Relaxed surfaces of Sc4SbS3 (P63/mmc)

Miller indices refer to the conventional cell with roughly a = 3.8 Å, c = 25.4 Å. A slab's termination, or an adsorbate's site, needn't be the most stable one. Unless it was free, the lattice is the bulk crystal's, which may come from another functional.

A (10-12) slab (24 S, 8 Sb and 32 Sc atoms), relaxed in r2SCAN:
64
Lattice="3.768 0 0 0 26.0269 0 0 0 29.6418" pbc="T T F"
Sb 0 17.707 7.21
Sc 1.884 15.756 8.266
S 0 13.989 8.89
Sc 1.884 19.082 8.967
Sc 0 22.065 8.983
S 0 0.496 9.69
Sc 1.884 12.407 9.856
S 0 10.627 10.142
S 1.884 23.331 10.064
S 0 20.161 10.529
Sb 1.884 16.89 10.831
Sc 1.884 1.544 10.918
Sc 1.884 9.046 11.016
S 0 7.265 11.254
Sc 0 24.598 11.367
Sc 0 14.814 11.453
Sc 1.884 21.411 11.894
Sc 1.884 5.649 11.994
Sb 0 3.45 12.172
S 1.884 13.23 12.205
Sc 0 18.412 12.377
Sc 0 11.536 12.707
S 1.884 25.811 12.759
S 0 22.675 13.234
S 1.884 9.815 13.357
S 1.884 19.543 13.748
Sc 0 8.039 13.826
Sc 0 1.019 14.071
Sb 0 16.081 14.091
S 1.884 6.343 14.411
Sc 1.884 23.926 14.594
Sc 1.884 14 14.67
Sc 0 4.663 14.972
Sc 0 20.764 15.047
S 0 12.32 15.23
Sb 1.884 2.581 15.55
Sc 1.884 17.643 15.571
Sc 1.884 10.624 15.816
S 0 25.146 15.894
S 0 8.847 16.284
S 1.884 22.015 16.408
Sc 1.884 7.127 16.934
S 0 18.879 16.883
Sc 1.884 0.25 17.265
S 0 5.432 17.437
Sb 1.884 15.212 17.47
Sc 0 13.014 17.648
Sc 0 23.279 17.748
Sc 1.884 3.849 18.188
Sc 1.884 20.091 18.275
S 1.884 11.398 18.387
Sc 0 9.616 18.625
Sc 0 17.118 18.724
Sb 0 1.772 18.811
S 1.884 24.528 19.112
S 1.884 8.036 19.499
S 0 21.359 19.578
Sc 0 6.255 19.785
S 1.884 18.167 19.951
Sc 1.884 22.625 20.659
Sc 0 25.607 20.675
S 1.884 4.673 20.751
Sc 0 2.907 21.376
Sb 1.884 0.956 22.431

A (10-11) slab (24 S, 8 Sb and 32 Sc atoms), relaxed in r2SCAN with the first 41 atoms held:
64
Lattice="3.768 0 0 1.884 25.4058 0 0 0 31.6203" pbc="T T F"
Sc 1.884 10.024 11.841
S 3.768 1.814 11.875
Sc 3.768 19.788 12.009
S 1.884 14.447 12.414
S 3.768 24.148 12.574
S 3.768 8.444 12.734
Sc 1.884 3.103 13.139
Sc 3.768 12.867 13.307
S 1.884 21.077 13.273
Sc 1.884 6.875 13.627
Sc 3.768 0.095 13.846
Sb 3.768 17.622 13.922
S 1.884 11.236 14.192
Sb 3.768 4.85 14.462
Sc 3.768 22.377 14.538
Sc 1.884 15.596 14.757
S 1.884 1.395 15.111
Sc 3.768 9.605 15.078
Sc 1.884 19.369 15.245
S 3.768 14.028 15.65
S 1.884 23.729 15.81
S 1.884 8.025 15.97
Sc 3.768 2.684 16.375
Sc 1.884 12.448 16.543
S 3.768 20.658 16.509
Sc 3.768 6.456 16.863
Sc 3.768 25.081 17.082
Sb 1.884 17.203 17.159
S 3.768 10.817 17.428
Sb 1.884 4.43 17.698
Sc 1.884 21.958 17.774
Sc 3.768 15.177 17.993
S 3.768 0.976 18.347
Sc 1.884 9.185 18.314
Sc 3.768 18.95 18.482
S 1.884 13.609 18.887
S 3.768 23.31 19.046
S 3.768 7.606 19.206
Sc 1.884 2.265 19.611
S 1.884 20.239 19.745
Sc 3.768 12.029 19.779
Sb 3.768 18.423 7.115
Sc 1.884 16.551 8.333
Sc 1.884 19.971 8.73
S 3.768 14.811 9.111
S 1.884 24.668 9.483
S 3.768 21.395 9.95
Sc 1.884 13.304 10.24
Sc 1.884 0.338 10.724
Sb 1.884 18.001 10.731
S 3.768 11.548 10.827
Sc 1.884 22.808 11.228
Sc 3.768 15.962 11.533
Sc 1.884 6.09 20.087
Sc 1.884 24.668 20.302
S 1.884 10.503 20.796
Sc 3.768 21.612 20.761
Sb 3.768 4.046 20.886
Sc 3.768 8.744 21.382
S 1.884 0.588 21.674
S 1.884 7.232 22.512
Sc 3.768 2.066 22.866
Sc 3.768 5.486 23.286
Sb 1.884 3.603 24.496

A (10-13) slab (24 S, 8 Sb and 32 Sc atoms), relaxed in r2SCAN with the first 23 atoms held:
64
Lattice="3.768 0 0 1.884 27.0304 0 0 0 27.5736" pbc="T T F"
Sc 3.768 9.993 11.797
Sc 3.768 17.023 12.194
Sc 1.884 20.113 12.228
S 1.884 8.197 12.266
Sc 3.768 23.311 12.304
Sc 1.884 26.402 12.338
Sc 3.768 6.401 12.735
S 1.884 4.653 13.223
Sb 3.768 14.462 13.533
Sc 3.768 2.917 13.715
S 1.884 17.972 13.73
S 3.768 21.121 13.787
S 1.884 24.271 13.844
Sc 1.884 12.295 13.858
Sb 1.884 0.75 14.04
S 3.768 10.559 14.351
Sc 1.884 8.811 14.839
Sc 1.884 15.841 15.236
S 3.768 7.015 15.308
Sc 3.768 18.931 15.27
Sc 1.884 22.129 15.345
Sc 3.768 25.22 15.379
Sc 1.884 5.219 15.777
Sb 3.768 16.877 7.105
S 3.768 23.211 7.823
Sc 1.884 14.773 7.852
S 1.884 26.558 7.868
S 3.768 12.902 8.221
Sc 1.884 11.182 8.991
Sc 1.884 18.051 9.021
S 3.768 9.345 9.138
Sc 1.884 24.337 9.061
Sc 1.884 0.374 9.241
Sc 3.768 21.323 9.382
Sc 1.884 7.672 9.888
S 3.768 5.868 10.089
Sb 1.884 15.622 10.525
S 3.768 19.065 10.63
Sb 3.768 2.027 10.778
Sc 1.884 4.209 10.753
Sc 3.768 13.43 10.835
S 1.884 22.276 10.803
S 3.768 25.404 10.776
S 1.884 11.743 11.392
S 3.768 3.464 16.185
Sc 1.884 1.772 16.743
S 3.768 16.826 16.736
S 1.884 19.994 16.737
Sc 3.768 11.012 16.825
Sb 1.884 13.205 16.847
S 3.768 23.14 16.967
Sb 1.884 26.608 17.059
S 1.884 9.348 17.484
Sc 3.768 7.541 17.685
Sc 1.884 17.87 18.211
Sc 3.768 20.877 18.182
S 1.884 5.864 18.436
Sc 3.768 14.901 18.362
Sc 3.768 4.023 18.584
Sc 1.884 24.181 18.579
S 1.884 2.302 19.357
Sc 3.768 0.426 19.727
S 1.884 15.864 19.702
Sb 3.768 25.353 20.484

A (20-23) slab (42 S, 14 Sb and 56 Sc atoms), relaxed in r2SCAN with the first 71 atoms held:
112
Lattice="3.768 0 0 1.884 51.3329 0 0 0 30.6496" pbc="T T F"
S 1.884 46.356 11.825
S 3.768 7.805 12.092
Sc 3.768 19.172 12.084
S 1.884 36.477 12.122
Sc 1.884 2.449 12.159
S 1.884 13.816 12.151
Sb 3.768 42.868 12.255
S 1.884 26.598 12.418
Sc 1.884 50.735 12.675
Sc 1.884 6.183 12.885
Sc 3.768 12.183 12.942
S 3.768 23.488 12.922
Sc 3.768 34.793 12.902
Sc 1.884 40.793 12.96
Sc 3.768 47.575 13.169
S 1.884 20.379 13.426
Sb 3.768 4.109 13.59
S 1.884 10.5 13.723
S 1.884 33.16 13.693
Sc 1.884 44.527 13.685
Sc 3.768 27.805 13.761
S 3.768 39.172 13.753
Sb 3.768 16.89 13.857
S 1.884 0.62 14.02
Sc 1.884 24.757 14.277
Sc 3.768 8.816 14.504
Sc 3.768 31.539 14.486
Sc 1.884 37.539 14.544
S 1.884 48.844 14.524
Sc 1.884 14.816 14.562
Sc 3.768 21.597 14.771
S 3.768 45.734 15.028
Sb 1.884 29.464 15.191
S 1.884 7.183 15.295
Sc 1.884 18.55 15.287
S 3.768 35.855 15.325
Sc 3.768 1.827 15.363
S 3.768 13.194 15.355
Sb 1.884 42.245 15.458
S 3.768 25.976 15.622
Sc 3.768 50.113 15.879
Sc 3.768 5.561 16.088
Sc 1.884 11.561 16.146
S 1.884 22.866 16.126
Sc 1.884 34.171 16.106
Sc 3.768 40.171 16.163
Sc 1.884 46.952 16.373
S 3.768 19.756 16.63
Sb 1.884 3.487 16.793
S 3.768 9.877 16.926
S 3.768 32.538 16.897
Sc 3.768 43.905 16.889
Sc 1.884 27.182 16.964
S 1.884 38.549 16.956
Sb 1.884 16.268 17.06
S 0 -0.002 17.223
Sc 3.768 24.135 17.48
Sc 1.884 8.193 17.707
Sc 1.884 30.916 17.69
Sc 3.768 36.916 17.747
S 3.768 48.221 17.727
Sc 3.768 14.193 17.765
Sc 1.884 20.975 17.974
S 1.884 45.112 18.231
Sb 3.768 28.842 18.395
S 3.768 6.56 18.498
Sc 3.768 17.927 18.49
S 1.884 35.232 18.528
Sc 1.884 1.205 18.566
S 1.884 12.572 18.558
S 1.884 25.353 18.825
Sb 3.768 18.139 7.125
Sc 1.884 16.183 8.215
Sb 1.884 43.571 8.746
Sc 1.884 19.573 8.847
S 3.768 14.394 8.879
Sc 3.768 41.59 9.782
Sc 1.884 12.818 9.914
S 3.768 20.974 10.128
S 3.768 11.038 10.438
S 1.884 39.795 10.461
Sc 3.768 45.004 10.468
Sb 1.884 17.473 10.7
S 3.768 1.271 10.986
Sc 3.768 25.286 11.315
Sc 3.768 15.384 11.368
Sc 1.884 9.527 11.494
Sc 3.768 38.223 11.516
Sc 1.884 22.21 11.579
Sc 3.768 33.492 19.133
Sc 3.768 10.852 19.154
S 3.768 22.28 19.204
Sc 1.884 49.513 19.162
Sc 1.884 5 19.281
Sc 3.768 46.521 19.479
Sb 3.768 2.914 19.947
S 1.884 19.024 19.879
S 1.884 9.345 20.212
Sc 3.768 26.656 20.239
S 1.884 31.918 20.184
Sc 1.884 23.381 20.51
S 3.768 50.81 20.528
Sc 3.768 7.569 20.731
S 1.884 47.516 20.771
Sc 3.768 30.132 20.875
Sc 3.768 20.56 20.989
Sc 3.768 0.825 21.818
S 1.884 5.997 21.767
Sb 1.884 28.159 21.917
S 1.884 21.637 22.285
Sc 3.768 4.214 22.432
Sb 1.884 2.271 23.54

A (10-16) slab (24 S, 8 Sb and 32 Sc atoms), relaxed in r2SCAN:
64
Lattice="3.768 0 0 0 31.9085 0 0 0 24.5403" pbc="T T F"
S 1.884 16.762 7.523
Sb 1.884 28.272 7.652
Sc 0 22.393 7.961
S 1.884 0.326 8.236
Sb 1.884 11.651 8.34
Sc 0 30.42 8.28
S 1.884 3.912 8.395
S 1.884 7.536 8.474
Sc 1.884 14.504 8.481
S 0 19.955 8.536
Sc 1.884 25.345 8.454
Sc 0 2.117 8.635
Sc 0 9.381 8.59
Sc 0 5.704 8.792
Sc 0 17.426 9.088
S 1.884 22.918 9.521
S 0 14.909 10.056
Sc 1.884 20.445 10.26
Sb 0 26.207 10.442
Sc 0 12.332 10.596
Sc 1.884 28.372 10.68
S 0 30.197 10.796
Sc 1.884 0.122 10.929
S 1.884 17.9 10.972
S 0 1.952 11.072
Sc 1.884 3.812 11.106
Sc 1.884 7.362 11.169
Sc 0 23.398 11.177
S 0 5.591 11.282
Sb 0 9.551 11.346
Sc 1.884 15.346 11.779
S 0 20.955 12.107
S 1.884 12.828 12.434
Sc 0 18.437 12.761
Sb 1.884 24.231 13.194
S 1.884 28.191 13.258
Sc 1.884 10.384 13.364
Sc 0 26.42 13.372
Sc 0 29.97 13.434
S 1.884 31.83 13.468
Sc 0 1.752 13.612
S 0 15.882 13.568
S 1.884 3.585 13.745
Sc 0 5.411 13.86
Sc 1.884 21.45 13.944
Sb 1.884 7.576 14.098
Sc 0 13.337 14.281
S 1.884 18.873 14.485
S 0 10.864 15.019
Sc 1.884 16.356 15.452
Sc 1.884 28.079 15.749
Sc 1.884 24.401 15.95
Sc 1.884 31.665 15.905
S 1.884 13.827 16.005
Sc 0 8.437 16.086
Sc 0 19.278 16.059
S 0 26.246 16.066
S 0 29.87 16.145
Sb 0 22.131 16.201
S 0 1.548 16.304
Sc 1.884 3.363 16.26
Sc 1.884 11.389 16.579
Sb 0 5.51 16.889
S 0 17.02 17.018

A (20-21) slab (42 S, 14 Sb and 56 Sc atoms), relaxed in r2SCAN with the first 74 atoms held:
112
Lattice="3.768 0 0 1.884 50.4963 0 0 0 30.9106" pbc="T T F"
Sc 3.768 16.537 11.669
S 1.884 34.412 11.736
Sc 3.768 20.333 11.915
Sc 1.884 38.864 12.025
S 3.768 24.721 12.199
Sb 1.884 43.648 12.335
Sc 1.884 10.578 12.373
Sc 3.768 29.109 12.483
Sc 1.884 48.433 12.644
S 1.884 15.029 12.661
Sc 3.768 32.905 12.729
S 3.768 2.388 12.933
S 3.768 37.292 13.013
S 1.884 21.701 13.093
Sc 3.768 41.68 13.297
S 3.768 9.059 13.365
Sc 1.884 26.152 13.382
Sc 3.768 45.476 13.543
Sc 3.768 13.51 13.653
Sb 1.884 30.936 13.691
S 3.768 49.864 13.827
Sb 3.768 18.295 13.963
Sc 1.884 35.721 14.001
Sc 1.884 3.755 14.111
Sc 3.768 23.079 14.273
S 1.884 40.172 14.29
Sc 1.884 7.551 14.357
S 1.884 11.939 14.641
S 3.768 27.531 14.561
S 1.884 46.843 14.722
Sc 1.884 16.327 14.925
Sc 3.768 0.798 15.01
S 3.768 34.202 14.993
Sc 1.884 20.122 15.171
Sb 3.768 5.583 15.32
Sc 3.768 38.653 15.281
S 1.884 24.51 15.455
Sc 3.768 10.367 15.629
Sb 3.768 43.437 15.591
Sc 1.884 28.898 15.739
S 3.768 14.819 15.918
Sc 3.768 48.222 15.901
Sc 1.884 32.694 15.985
S 1.884 2.177 16.189
S 3.768 21.49 16.35
S 1.884 37.081 16.269
S 1.884 8.848 16.621
Sc 3.768 25.941 16.638
Sc 1.884 41.469 16.554
Sc 1.884 45.265 16.799
Sc 1.884 13.299 16.909
Sb 3.768 30.725 16.948
S 1.884 49.653 17.083
Sb 1.884 18.084 17.219
Sc 3.768 35.51 17.258
Sc 3.768 3.544 17.368
Sc 1.884 22.869 17.529
S 3.768 39.961 17.546
Sc 3.768 7.34 17.613
S 1.884 27.32 17.817
S 3.768 11.728 17.898
S 3.768 46.632 17.978
Sc 3.768 16.116 18.182
S 1.884 33.991 18.249
Sc 1.884 0.587 18.266
Sc 3.768 19.911 18.428
Sc 1.884 38.442 18.538
Sb 1.884 5.372 18.576
S 3.768 24.299 18.712
Sc 1.884 10.157 18.886
Sc 3.768 28.687 18.996
S 1.884 14.608 19.174
Sc 3.768 32.483 19.242
Sc 1.884 48.011 19.157
Sb 3.768 18.73 7.144
Sc 1.884 16.914 8.439
Sc 1.884 20.372 8.66
Sb 3.768 43.883 8.744
S 3.768 15.217 9.337
S 3.768 21.934 9.768
Sc 1.884 42.054 10.035
Sc 1.884 45.528 10.263
Sc 1.884 13.762 10.561
Sb 1.884 18.503 10.742
S 3.768 40.358 10.903
Sc 1.884 23.223 11.178
S 3.768 12.045 11.263
S 3.768 47.097 11.339
S 1.884 27.859 11.464
S 3.768 2.06 19.409
S 1.884 21.171 19.683
S 3.768 36.984 19.656
S 3.768 8.541 19.835
Sc 1.884 25.729 19.904
Sc 3.768 12.99 19.977
Sb 1.884 30.503 20.213
Sc 1.884 35.265 20.339
S 3.768 49.321 20.403
Sc 3.768 22.745 20.603
Sc 1.884 3.45 20.732
Sc 1.884 6.997 20.975
S 3.768 27.213 21.058
Sc 3.768 0.357 21.156
S 1.884 11.607 21.176
S 3.768 33.814 21.568
Sc 3.768 10.008 21.784
S 1.884 23.975 21.962
Sb 3.768 5.132 22.214
Sc 1.884 28.602 22.402
Sc 1.884 32.116 22.493
Sc 3.768 25.474 22.778
Sb 3.768 30.338 23.826

A (1 1 -2 16) slab (54 S, 18 Sb and 72 Sc atoms), relaxed in r2SCAN:
144
Lattice="6.5264 0 0 0 39.2872 0 0 0 25.068" pbc="T T F"
Sb 0.833 13.856 7.272
Sb 5.694 33.499 7.272
S 5.298 8.482 7.482
Sc 6.242 11.054 7.538
S 1.228 28.126 7.482
Sc 0.284 30.698 7.538
S 3.179 3.673 7.764
S 5.47 18.75 7.835
S 3.347 23.316 7.764
S 1.057 38.394 7.835
Sc 4.203 6.047 7.98
Sc 2.323 25.691 7.98
Sc 0.048 16.449 8.085
Sc 6.478 36.092 8.085
Sc 2.043 1.432 8.221
Sc 4.483 21.075 8.221
Sb 4.025 12.246 8.546
Sb 2.501 31.889 8.546
S 2.113 7.03 8.764
Sc 3.276 9.36 8.757
S 4.413 26.673 8.764
Sc 3.25 29.004 8.757
S 6.456 2.322 9.037
S 2.187 17.294 8.98
S 0.071 21.965 9.037
S 4.34 36.938 8.98
Sc 1.161 4.622 9.148
Sc 3.043 14.871 9.073
Sc 5.365 24.265 9.148
Sc 3.483 34.515 9.073
Sc 0.985 19.557 9.273
Sc 5.541 39.201 9.273
Sc 6.488 7.948 9.804
Sc 0.038 27.592 9.804
Sb 1.007 10.686 9.951
Sc 6.395 13.4 10.047
Sb 5.52 30.33 9.951
Sc 0.131 33.044 10.047
S 5.446 5.602 10.079
S 5.323 15.745 10.145
S 1.08 25.245 10.079
S 1.203 35.388 10.145
Sc 4.337 3.281 10.153
Sc 4.338 18.128 10.162
Sc 2.189 22.925 10.153
Sc 2.189 37.771 10.162
S 3.284 0.868 10.292
S 3.242 20.512 10.292
Sc 3.256 6.534 11.122
Sc 3.27 26.178 11.122
Sb 4.324 9.223 11.295
S 2.085 14.268 11.31
Sc 1.009 16.649 11.286
Sb 2.203 28.867 11.295
S 4.442 33.911 11.31
Sc 5.517 36.293 11.286
Sc 1.086 1.803 11.411
S 2.187 4.173 11.39
Sc 3.209 11.91 11.362
Sc 5.44 21.446 11.411
S 4.339 23.817 11.39
Sc 3.317 31.553 11.362
S 6.509 19.058 11.463
S 0.018 38.702 11.463
Sc 6.485 5.124 12.355
Sc 0.041 24.768 12.355
Sb 1.038 7.782 12.534
S 5.407 12.822 12.479
Sc 4.308 15.215 12.46
S 3.263 17.604 12.534
Sb 5.488 27.425 12.534
S 1.12 32.466 12.479
Sc 2.219 34.859 12.46
S 3.263 37.247 12.534
Sc 4.308 0.348 12.608
S 5.407 2.741 12.589
Sc 2.219 19.992 12.608
S 1.12 22.385 12.589
Sc 6.485 10.44 12.713
Sc 0.041 30.083 12.713
S 0.018 16.149 13.605
S 6.509 35.793 13.605
Sc 3.209 3.654 13.706
S 2.187 11.391 13.678
Sc 1.086 13.761 13.657
Sc 3.317 23.298 13.706
S 4.339 31.034 13.678
Sc 5.44 33.405 13.657
S 2.085 1.296 13.758
Sb 4.324 6.341 13.773
Sc 5.517 18.558 13.782
S 4.442 20.94 13.758
Sb 2.203 25.984 13.773
Sc 1.009 38.202 13.782
Sc 3.256 9.029 13.946
Sc 3.27 28.673 13.946
S 3.284 14.695 14.776
S 3.242 34.339 14.776
Sc 4.337 12.282 14.915
Sc 2.189 17.08 14.906
S 1.203 19.463 14.923
Sc 2.189 31.926 14.915
Sc 4.338 36.723 14.906
S 5.323 39.106 14.923
Sc 6.395 2.164 15.021
S 5.446 9.962 14.989
Sc 0.131 21.807 15.021
S 1.08 29.606 14.989
Sb 1.007 4.878 15.117
Sb 5.52 24.521 15.117
Sc 6.488 7.616 15.264
Sc 0.038 27.259 15.264
Sc 5.541 15.65 15.795
Sc 0.985 35.294 15.795
Sc 1.161 10.942 15.92
Sc 5.365 30.586 15.92
Sc 3.043 0.693 15.995
S 6.456 13.242 16.031
Sc 3.483 20.336 15.995
S 0.071 32.886 16.031
S 4.34 17.913 16.088
S 2.187 37.557 16.088
Sc 3.276 6.204 16.311
S 2.113 8.534 16.304
Sc 3.25 25.847 16.311
S 4.413 28.178 16.304
Sb 4.025 3.318 16.522
Sb 2.501 22.962 16.522
Sc 2.043 14.132 16.847
Sc 4.483 33.776 16.847
Sc 6.478 18.759 16.983
Sc 0.048 38.402 16.983
Sc 4.203 9.517 17.088
Sc 2.323 29.16 17.088
S 1.057 16.457 17.233
S 5.47 36.101 17.233
S 3.179 11.891 17.304
S 3.347 31.535 17.304
Sc 6.242 4.51 17.53
Sc 0.284 24.153 17.53
S 5.298 7.082 17.586
S 1.228 26.725 17.586
Sb 0.833 1.708 17.796
Sb 5.694 21.352 17.796
